Relaxed crystal structures

YAgTe2 (P-421m), relaxed in HSE06+D3:
{"group": "P-42_1m", "cell": {"a": 6.974, "c": 4.564}, "sites": [["Ag", "2a", 0, 0, 0], ["Y", "2c", 0, 0.5, 0.1886], ["Te", "4e", 0.2034, 0.7034, 0.701]]}

KCuZrTe3 (Cmcm), relaxed in HSE06+D3:
{"group": "Cmcm", "cell": {"a": 4.006, "b": 15.006, "c": 10.729}, "sites": [["K", "4c", 0, 0.7525, 0.25], ["Zr", "4a", 0, 0, 0], ["Cu", "4c", 0, 0.4626, 0.25], ["Te", "4c", 0, 0.0716, 0.25], ["Te", "8f", 0, 0.3664, 0.0503]]}

BaCuScTe3 (Cmcm), relaxed in HSE06+D3:
{"group": "Cmcm", "cell": {"a": 4.25, "b": 14.347, "c": 10.783}, "sites": [["Ba", "4c", 0, 0.7533, 0.25], ["Sc", "4a", 0, 0, 0], ["Cu", "4c", 0, 0.4656, 0.25], ["Te", "4c", 0, 0.0698, 0.25], ["Te", "8f", 0, 0.3648, 0.0488]]}

CuScTe2 (P3m1), relaxed in HSE06+D3:
{"group": "P3m1", "cell": {"a": 4.13, "c": 6.691}, "sites": [["Sc", "1a", 0, 0, 0], ["Te", "1b", "1/3", "2/3", 0.2337], ["Cu", "1b", "1/3", "2/3", 0.6107], ["Te", "1c", "2/3", "1/3", 0.7411]]}

AgScTe2 (P3m1), relaxed in HSE06+D3:
{"group": "P3m1", "cell": {"a": 4.165, "c": 7.36}, "sites": [["Sc", "1a", 0, 0, 0], ["Te", "1b", "1/3", "2/3", 0.2107], ["Ag", "1b", "1/3", "2/3", 0.572], ["Te", "1c", "2/3", "1/3", 0.771]]}

YCuTe2 (P3m1), relaxed in HSE06+D3:
{"group": "P3m1", "cell": {"a": 4.277, "c": 6.776}, "sites": [["Y", "1a", 0, 0, 0], ["Te", "1b", "1/3", "2/3", 0.2468], ["Cu", "1b", "1/3", "2/3", 0.6252], ["Te", "1c", "2/3", "1/3", 0.725]]}

CuScTe2 (P2/m), relaxed in HSE06+D3:
{"group": "P2/m", "cell": {"a": 7.091, "b": 4.089, "c": 6.661, "beta": 89.32}, "sites": [["Sc", "1a", 0, 0, 0], ["Sc", "1e", 0.5, 0.5, 0], ["Te", "2m", 0.32, 0, 0.2444], ["Te", "2n", 0.845, 0.5, 0.258], ["Cu", "2m", 0.3431, 0, 0.6286]]}

YCuTe2 (P2/m), relaxed in HSE06+D3:
{"group": "P2/m", "cell": {"a": 7.326, "b": 4.244, "c": 6.773, "beta": 89.45}, "sites": [["Y", "1a", 0, 0, 0], ["Y", "1e", 0.5, 0.5, 0], ["Te", "2m", 0.3225, 0, 0.2607], ["Te", "2n", 0.8423, 0.5, 0.2697], ["Cu", "2m", 0.3394, 0, 0.6462]]}

CuScTe2 (C2/m), relaxed in HSE06+D3:
{"group": "I2/m", "cell": {"a": 7.02, "b": 4.078, "c": 13.255, "beta": 89.45}, "sites": [["Sc", "4i", 0.0163, 0, 0.2622], ["Cu", "4i", 0.3414, 0, 0.0661], ["Te", "4i", 0.314, 0, 0.8729], ["Te", "4i", 0.3566, 0, 0.38]]}

YCu2ScTe4 (P3m1), relaxed in HSE06+D3:
{"group": "P3m1", "cell": {"a": 4.206, "c": 13.486}, "sites": [["Sc", "1b", "1/3", "2/3", 0], ["Te", "1a", 0, 0, 0.1138], ["Cu", "1a", 0, 0, 0.3028], ["Te", "1b", "1/3", "2/3", 0.3589], ["Y", "1c", "2/3", "1/3", 0.4979], ["Te", "1a", 0, 0, 0.6252], ["Cu", "1a", 0, 0, 0.8138], ["Te", "1c", "2/3", "1/3", 0.8736]]}

YCuTe2 (P63mc), relaxed in HSE06+D3:
{"group": "P6_3mc", "cell": {"a": 4.28, "c": 13.591}, "sites": [["Y", "2b", "1/3", "2/3", 0], ["Te", "2a", 0, 0, 0.1234], ["Cu", "2a", 0, 0, 0.3121], ["Te", "2b", "1/3", "2/3", 0.3639]]}
